Relaxed structures: amorphous C40B25Si21N14 at 2.907 g/cm³

A learned potential made each cell by melting and quenching, and DFT then relaxed it at 0 K.

A cell of the glass, at a fixed density (B24C39N14Si21), relaxed in r2SCAN+rVV10:
98
Lattice="9.5269 0 0 0 9.5269 0 0 0 9.5269" pbc="T T T"
B 6.587 1.814 0.065
Si 5.563 7.051 0.114
Si 3.134 4.836 0.242
N 8.866 5.486 0.331
C 6.899 3.312 0.351
Si 0.932 2.685 0.538
N 1.236 1.013 0.634
C 4.884 5.338 0.663
N 2.488 3.349 0.843
C 2.073 6.282 0.959
N 3.749 0.016 1.127
C 8.287 0.489 1.216
B 0.365 6.074 1.174
Si 8.045 4.281 1.309
C 8.725 8.61 1.332
N 5.994 7.989 1.508
Si 2.267 0.432 1.89
N 9.398 3.166 1.94
B 7.279 8.257 2.112
B 2.482 7.203 2.3
Si 4.655 8.731 2.348
B 1.441 5.804 2.418
Si 3.001 3.191 2.533
Si 5.376 5.025 2.46
C 0.038 6.704 2.497
C 0.126 8.221 2.505
Si 8.465 1.715 2.562
C 7.164 5.018 2.68
C 1.587 8.464 2.709
C 4.78 3.291 2.998
B 0.455 3.963 3.18
C 1.904 4.491 3.177
C 2.513 1.576 3.254
B 5.734 1.943 3.343
Si 8.096 6.359 3.544
C 5.047 0.477 3.635
B 3.722 7.255 3.565
C 7.199 2.385 3.726
C 7.535 8.311 3.672
C 8.939 8.811 3.716
C 4.844 6.193 3.777
B 1.176 1.698 3.931
B 7.401 3.985 3.934
B 9.293 0.786 4.084
B 3.726 1.223 4.213
C 8.949 4.322 4.247
C 1.702 8.527 4.203
Si 2.418 5.75 4.339
C 2.975 8.154 4.695
C 8.196 1.714 4.795
Si 4.682 3.761 4.84
B 5.794 6.003 4.947
Si 6.112 8.892 4.852
C 0.438 8.987 4.864
Si 0.159 2.866 5.124
C 6.293 4.497 5.291
B 9.168 5.521 5.254
C 0.975 6.285 5.323
C 3.881 2.066 5.553
N 3.317 4.732 5.593
C 6.051 7.238 5.913
C 3.378 8.475 6.003
N 5.998 0.55 6.133
C 0.104 8.964 6.349
Si 7.531 1.26 6.372
B 5.067 1.593 6.394
Si 2.747 3.189 6.475
N 1.062 3.3 6.506
B 7.21 4.11 6.461
C 8.422 5.159 6.692
B 1.211 6.815 6.69
Si 7.241 6.486 7.04
Si 4.567 7.523 6.951
B 2.433 9.01 7.04
C 8.584 0 7.054
Si 3.342 5.587 7.173
C 1.043 8.261 7.209
C 7.105 2.773 7.351
C 5.575 2.407 7.648
Si 0.328 4.446 7.647
C 1.586 5.872 7.885
C 3.589 3.931 8.046
N 2.699 0.377 8.15
C 4.913 3.576 8.232
B 8.285 9.259 8.528
N 4.719 8.113 8.569
B 7.94 2.883 8.674
N 6.943 6.601 8.701
N 9.414 3.156 8.785
C 0.89 8.278 8.781
N 5.36 1.486 8.854
Si 4.211 0.192 9.022
B 1.568 0.128 9.066
B 1.569 6.888 9.135
B 8.266 6.662 9.321
C 8.942 8.09 9.387
C 7.706 0.778 9.515
B 5.675 4.181 9.455

A cell of the glass, at a fixed density (B26C41N14Si21), relaxed in r2SCAN+rVV10:
102
Lattice="9.6217 0 0 0 9.6217 0 0 0 9.6217" pbc="T T T"
N 3.964 3.929 0.041
B 5.385 8.346 0.139
B 4.377 0.824 0.232
C 7.088 3.72 0.191
B 1.145 8.343 0.27
B 1.339 3.601 0.506
C 3.959 8.886 0.619
C 5.507 1.752 0.711
C 9.516 4.079 0.673
Si 7.874 8.367 0.95
B 6.829 6.164 1.075
C 1.035 1.14 1.156
C 9.27 5.36 1.298
B 2.089 6.219 1.289
C 6.245 7.608 1.309
Si 4.407 3.045 1.444
N 7.814 0.369 1.495
B 1.873 2.348 1.53
C 0.03 8.176 1.55
N 3.596 6.316 1.695
B 3.388 7.823 1.738
B 1.416 9.185 1.662
C 7.891 5.513 2.02
Si 6.506 1.235 2.134
Si 6.986 3.934 2.069
Si 9.354 0.528 2.227
C 0.911 5.756 2.158
Si 3.725 0.34 2.389
C 3.148 2.086 2.433
N 5.278 4.19 2.396
B 0.297 7.122 2.708
C 2.533 8.639 2.773
B 6.184 7.75 2.923
N 5.328 0.297 3.037
N 7.377 2.519 2.967
Si 4.159 5.279 3.08
B 1.427 4.887 3.32
B 8.114 6.154 3.401
N 2.766 4.418 3.517
C 7.529 7.532 3.731
N 9.479 0.964 3.854
C 0.718 7.611 4.067
C 1.869 8.327 4.078
Si 3.047 2.835 4.215
B 5.238 7.296 4.274
Si 8.151 1.929 4.4
C 8.812 5.241 4.445
C 0.474 4.752 4.457
N 4.747 5.954 4.519
Si 5.377 0.24 4.773
B 0.976 0.813 4.785
C 8.094 8.079 4.932
C 6.89 1.007 5.249
C 9.439 7.697 5.197
C 1.932 9.258 5.245
N 5.141 8.266 5.309
C 1.744 2.026 5.357
C 4.448 2.604 5.577
B 2.743 0.847 5.655
N 6.498 4.004 5.655
C 1.046 4.551 5.787
B 7.704 9.351 5.766
C 4.2 1.109 5.876
N 8.79 2.734 5.904
Si 8.1 4.412 5.894
B 6.033 2.639 5.981
Si 5.187 5.052 5.957
B 0.741 2.963 6.236
B 2.452 4.527 6.431
B 1.959 8.166 6.413
C 3.858 3.763 6.519
C 0.501 7.621 6.517
Si 0.461 5.809 7.031
N 5.768 6.281 7.01
Si 4.902 7.772 6.956
C 8.364 9.56 7.142
Si 8.055 1.732 7.329
N 8.422 5.254 7.358
C 3.11 7.8 7.423
B 0.038 8.777 7.504
Si 5.088 0.824 7.556
C 6.285 2.184 7.671
C 2.087 5.172 7.831
C 0.738 2.996 7.86
B 7.427 8.705 8.027
Si 7.104 6.067 8.119
Si 3.419 3.092 8.25
C 5.851 8.802 8.257
B 2.81 6.497 8.438
C 3.599 1.255 8.604
C 1.637 3.844 8.572
C 9.228 2.35 8.651
Si 2.748 9.213 8.67
C 0.855 9.377 8.665
C 8.09 7.534 8.839
B 6.228 2.597 9.177
B 0.452 1.09 9.329
C 8.59 3.404 9.599
C 6.406 5.213 9.557
Si 4.468 5.591 9.563
Si 9.58 6.69 9.571
C 1.806 6.899 9.6

A cell of the glass, at a fixed density (B24C39N14Si21), relaxed in r2SCAN+rVV10:
98
Lattice="9.5269 0 0 0 9.5269 0 0 0 9.5269" pbc="T T T"
B 0.265 2.573 0.493
N 0.081 6.293 0.646
Si 8.162 9.442 0.621
C 1.358 3.634 0.801
N 7.029 5.291 0.845
Si 5.412 5.893 0.845
B 1.174 7.205 0.781
N 4.423 2.105 1.228
B 4.124 8.2 1.157
C 8.354 2.619 1.262
Si 8.166 6.422 1.486
N 7.744 8.062 1.505
Si 1.281 0.056 1.766
N 4.335 4.924 1.811
Si 4.279 0.525 1.906
C 5.265 7.338 1.903
C 8.091 1.227 2.032
N 1.26 7.886 2.001
Si 4.808 3.362 2.34
B 7.828 3.576 2.457
B 3.409 5.861 2.456
Si 1.041 4.096 2.607
C 3.975 7.315 2.617
C 9.372 0.649 2.728
Si 6.505 8.296 2.689
N 2.73 0.652 2.879
C 8.844 4.605 3.013
C 5.702 0.382 3.092
C 6.863 1.426 3.137
C 6.506 2.953 3.072
N 2.104 5.476 3.09
C 8.636 6.126 3.234
Si 0.894 6.951 3.487
B 2.634 8.966 3.811
C 3.975 3.333 3.916
C 9.492 9.367 3.932
C 1.078 2.86 4.022
C 3.906 8.059 4.03
Si 2.708 2.034 4.139
B 7.323 6.424 4.096
C 1.228 8.681 4.372
B 5.182 9.041 4.379
C 7.518 1.192 4.498
B 5.691 3.476 4.462
B 8.425 4.997 4.495
C 7.028 7.93 4.472
Si 9.246 1.757 4.632
Si 3.224 4.844 4.647
B 8.125 9.167 4.742
B 6.721 4.918 4.876
B 3.711 6.99 5.205
C 0.955 6.312 5.305
Si 0.894 3.668 5.741
C 9.497 5.263 5.685
B 1.326 7.97 5.78
N 5.177 0.073 5.86
C 2.89 1.432 5.935
C 2.228 6.589 5.883
B 4.433 1.44 5.989
Si 6.5 6.86 5.986
Si 6.646 1.323 6.061
C 5.411 2.669 6.061
N 0.011 2.257 6.31
C 2.555 4.182 6.293
N 6.791 5.099 6.484
C 4.746 7.03 6.469
Si 8.596 8.771 6.673
B 2.091 0.401 6.776
B 2.953 2.816 6.851
B 4.66 8.536 6.858
C 0.935 8.852 7.022
Si 8.359 5.531 7.106
B 2.692 5.599 7.052
N 7.875 7.238 7.104
Si 5.476 4.212 7.186
C 4.348 5.856 7.43
C 7.72 0.802 7.489
B 9.136 1.597 7.561
C 2.65 0.087 8.267
C 4.038 8.948 8.29
C 3.108 2.649 8.407
N 8.67 4.423 8.417
C 1.89 5.98 8.387
C 1.44 8.692 8.493
B 6.774 0.328 8.637
B 2.15 1.48 8.57
C 5.248 0.315 8.726
N 5.92 3.432 8.732
C 0.574 1.506 8.866
C 4.352 6.3 8.917
B 3.154 5.294 9.008
C 2.068 7.388 9.034
Si 4.761 2.153 9.087
Si 0.581 5.007 9.213
C 3.665 7.679 9.206
B 2.701 3.769 9.419
C 0.521 0.059 9.504
Si 7.419 3.804 9.52

A cell of the glass, at a fixed density (B26C41N14Si21), relaxed in r2SCAN+rVV10:
102
Lattice="9.6217 0 0 0 9.6217 0 0 0 9.6217" pbc="T T T"
C 1.002 2.35 0.041
B 7.998 2.318 0.084
B 2.081 3.424 0.116
C 9.333 3.121 0.256
Si 6.49 4.762 0.448
C 4.709 5.24 0.386
N 2.568 7.39 0.436
Si 4.111 2.057 0.506
Si 4.488 7.049 0.541
C 6.851 2.974 0.944
B 7.233 7.709 1.019
C 3.536 0.393 1.125
C 5.763 2.036 1.185
C 3.082 3.349 1.265
Si 9.112 5.741 1.321
B 3.672 4.773 1.399
C 7.314 6.123 1.394
C 6.018 0.759 1.601
C 9.226 3.873 1.721
B 4.855 9.367 1.663
C 8.034 8.784 1.867
B 7.455 0.548 2.049
B 2.03 7.009 2.08
C 0.424 6.966 2.243
C 5.152 7.862 2.185
B 7.764 3.149 2.346
B 9.475 8.447 2.281
C 2.89 5.596 2.418
Si 2.487 0.28 2.682
B 2.793 3.076 2.726
B 7.247 5.786 2.912
C 0.687 9.559 3.041
C 7.83 1.666 3.07
C 2.674 8.19 3.217
Si 6.784 8.288 3.173
C 2.311 4.459 3.326
Si 0.538 3.958 3.375
C 7.095 4.249 3.395
Si 3.866 6.936 3.38
C 2.979 1.82 3.61
C 5.824 3.981 3.768
B 9.368 6.642 3.815
C 7.655 6.889 3.878
B 1.379 8.408 3.935
Si 9.252 1.038 3.996
B 6.765 1.319 4.263
Si 4.706 1.727 4.421
C 4.801 3.626 4.416
N 6.485 9.462 4.412
N 0.376 2.56 4.605
C 9.338 5.123 4.56
Si 3.312 4.567 4.846
B 7.855 4.309 4.87
N 3.821 6.181 4.939
C 0.617 7.519 4.893
Si 2.011 2.176 5.163
B 5.59 9.063 5.5
Si 7.195 6.799 5.601
C 9.04 0.149 5.656
B 7.169 2.388 5.687
C 4.469 0.488 5.804
B 8.958 3.014 5.82
N 7.057 5.141 5.793
C 0.296 5.225 5.836
B 9.251 8.278 5.816
B 1.049 6.579 6.018
N 5.766 7.686 5.952
N 2.526 3.615 6.057
C 2.038 0.789 6.257
Si 4.46 6.697 6.437
B 0.785 0.039 6.495
C 3.317 0.317 6.621
N 8.411 7.356 6.696
N 6.286 2.77 6.815
C 0.069 4.102 6.791
Si 8.403 1.309 6.866
B 1.648 4.002 7.146
Si 6.331 4.468 7.087
N 4.794 5.179 7.206
C 1.666 7.139 7.318
B 3.063 7.728 7.271
B 0.829 8.414 7.603
B 5.436 1.973 7.697
C 3.454 9.107 7.872
C 5.774 0.495 8.129
C 4.853 9.049 8.295
Si 8.399 7.365 8.394
N 4.429 2.673 8.488
Si 4.029 4.393 8.493
Si 8.941 4.43 8.462
N 7.255 4.863 8.481
C 2.21 4.498 8.565
C 6.956 0.069 8.676
C 8.082 1.019 8.778
N 0 8.526 8.797
Si 1.668 6.256 8.902
C 5.42 7.935 8.864
B 9.397 0.292 9.123
N 9.494 5.987 9.154
C 6.859 8.231 9.155
C 1.044 0.993 9.509
Si 2.473 9.326 9.495

A cell of the glass, at a fixed density (B24C39N14Si21), relaxed in r2SCAN+rVV10:
98
Lattice="9.5269 0 0 0 9.5269 0 0 0 9.5269" pbc="T T T"
C 9.088 6.775 0.028
C 0.968 4.527 0.128
Si 0.559 8.216 0.391
C 9.007 2.057 0.472
N 3.665 5.294 0.557
Si 8.88 3.912 0.736
C 5.257 9.326 0.682
Si 7.64 0.908 0.941
C 6.436 6.917 0.916
C 3.72 9.455 0.868
Si 2.978 1.859 1.28
Si 2.056 5.526 1.251
N 1.751 7.282 1.253
Si 5.577 3.151 1.545
Si 4.988 5.865 1.59
Si 8.219 7.164 1.632
B 6.016 8.275 1.574
C 8.731 9.001 1.594
B 0.097 1.765 1.922
Si 2.92 8.166 2.104
C 6.79 1.937 2.206
N 4.051 2.784 2.204
C 1.502 2.118 2.381
N 5.889 4.616 2.404
N 8.696 3.928 2.475
C 9.209 0.448 2.76
C 3.988 6.777 2.836
B 1.256 0.704 2.982
B 7.822 2.912 3.007
C 1.818 5.023 3.047
C 6.177 8.418 3.144
N 8.605 6.552 3.174
B 1.78 3.422 3.38
Si 6.091 0.739 3.565
Si 9.509 5.112 3.551
C 2.094 9.107 3.579
B 4.871 7.68 3.72
B 2.83 6.068 3.765
Si 3.865 2.663 3.934
Si 6.229 4.451 4.081
Si 7.384 7.324 4.121
C 4.388 0.979 4.234
B 3.485 9.275 4.266
C 7.534 2.914 4.514
Si 8.668 0.413 4.667
C 2.206 2.903 4.729
N 4.839 3.795 4.8
N 6.48 6.024 4.818
C 7.122 1.453 4.907
C 4.024 7.968 4.985
B 1.487 8.888 5.01
C 2.942 6.793 5.212
N 8.102 8.367 5.241
C 9.344 4.498 5.306
C 8.441 3.439 5.537
B 1.857 1.664 5.604
C 0.709 0.604 5.703
B 4.228 1.046 5.787
C 1.734 7.601 5.776
B 4.824 4.08 6.211
B 6.455 1.192 6.3
B 2.564 3.284 6.275
B 4.728 8.362 6.31
C 0.632 4.759 6.507
B 3.509 5.937 6.486
Si 6.198 6.069 6.52
C 3.121 1.684 6.619
C 5.267 0.249 6.695
C 8.343 2.781 6.825
C 0.745 7.224 6.761
Si 8.515 7.938 6.846
N 6.073 4.436 6.891
C 3.547 4.436 6.976
C 1.249 3.594 7.109
C 4.736 6.971 7.139
C 0.71 5.883 7.302
C 7.185 2.025 7.398
N 7.439 6.757 7.382
Si 0.418 0.563 7.599
B 0.068 2.782 7.581
B 2.038 7.931 7.611
B 3.51 7.31 7.748
N 8.407 9.318 7.878
B 4.889 0.852 8.091
C 3.427 1.439 8.094
B 7.281 0.644 8.187
Si 6.633 3.559 8.237
C 1.561 9.07 8.611
B 1.429 3.294 8.708
C 0.338 2.028 8.835
B 0.462 5.71 8.818
Si 3.849 4.067 8.85
B 2.932 0.126 9.003
Si 7.453 6.286 9.024
C 2.838 2.476 9.053
C 5.943 0.436 9.169
N 7.676 4.553 9.185
N 5.367 3.411 9.378

A cell of the glass, at a fixed density (B26C41N14Si21), relaxed in r2SCAN+rVV10:
102
Lattice="9.6217 0 0 0 9.6217 0 0 0 9.6217" pbc="T T T"
B 9.602 2.677 0.064
N 5.944 5.693 0.081
C 9.097 1.15 0.233
C 1.875 9.324 0.197
Si 6.884 2.409 0.329
C 1.24 3.813 0.281
Si 7.574 6.057 0.31
C 8.3 3.647 0.37
N 3.558 6.974 0.373
C 6.594 8.956 0.459
B 5.106 9.469 0.504
Si 1.93 7.539 0.57
N 3.028 2.126 1.023
Si 4.471 3.042 1.259
Si 4.705 6.123 1.27
B 1.959 3.068 1.377
B 2.785 0.594 1.457
B 8.623 0.36 1.597
C 7.331 9.192 1.634
C 4.275 0.132 1.769
C 7.997 6.744 1.844
B 8.304 3.718 1.935
N 4.093 4.614 1.95
B 6.759 7.8 1.859
N 1.137 7.229 2.05
C 5.99 2.262 2.055
C 5.417 7.298 2.423
Si 9.194 7.961 2.373
B 0.394 0.503 2.629
C 5.067 1.089 2.724
B 4.51 8.53 2.704
C 1.832 0.437 2.815
C 8.759 2.624 2.93
C 8.803 1.207 3.01
B 7.023 3.038 3.041
C 1.789 3.154 3.036
Si 7.998 5.369 3.096
B 1.909 7.402 3.265
B 0.284 3.543 3.403
Si 3.061 4.474 3.406
B 2.191 1.716 3.599
B 5.679 6.775 3.817
C 1.881 8.87 3.874
B 5.401 0.128 3.987
C 2.306 6.123 4.049
C 4.511 1.52 4.157
C 9.313 4.731 4.238
C 4.241 8.619 4.199
C 8.888 8.139 4.281
C 6.814 5.959 4.355
Si 8.276 0.25 4.525
C 6.988 3.246 4.599
N 6.647 0.293 4.734
C 3.126 1.178 4.776
B 3.662 6.132 4.752
C 4.638 7.293 4.791
B 0.703 8.375 4.799
C 3.023 9.236 4.803
C 4.127 4.652 5.027
B 8.449 3.677 5.056
Si 5.997 1.824 5.172
Si 0.911 5.623 5.188
Si 5.969 4.643 5.317
Si 7.72 7.138 5.429
N 8.858 0.84 6.071
C 5.069 7.434 6.172
C 1.231 8.042 6.22
B 2.891 1.477 6.271
N 1.533 4.489 6.346
B 2.739 8.613 6.266
N 8.868 6.237 6.531
C 6.36 7.777 6.527
N 8.816 3.433 6.552
Si 3.252 4.233 6.569
N 6.192 1.925 6.871
N 6.45 4.743 7.048
Si 0.365 9.573 7.016
B 0.62 3.675 7.114
C 4.02 7.989 7.1
Si 7.902 1.812 7.175
C 3.45 2.572 7.189
Si 8.109 4.883 7.343
C 2.013 0.704 7.354
Si 0.251 7.246 7.607
C 6.294 8.67 7.647
N 3.881 5.128 7.896
C 4.929 8.881 7.87
Si 4.901 1.879 8.001
B 2.167 2.178 7.978
Si 3.242 6.629 8.327
Si 5.428 4.711 8.404
C 9.051 8.679 8.438
C 0.98 3.04 8.491
B 7.417 9.219 8.639
B 2.776 0.219 8.711
C 1.384 6.421 8.733
C 4.392 0.268 8.767
C 7.818 1.199 8.902
C 8.659 4.907 9.086
N 5.349 3.125 9.214
B 0.685 5.113 9.291
B 0.335 9.542 9.44
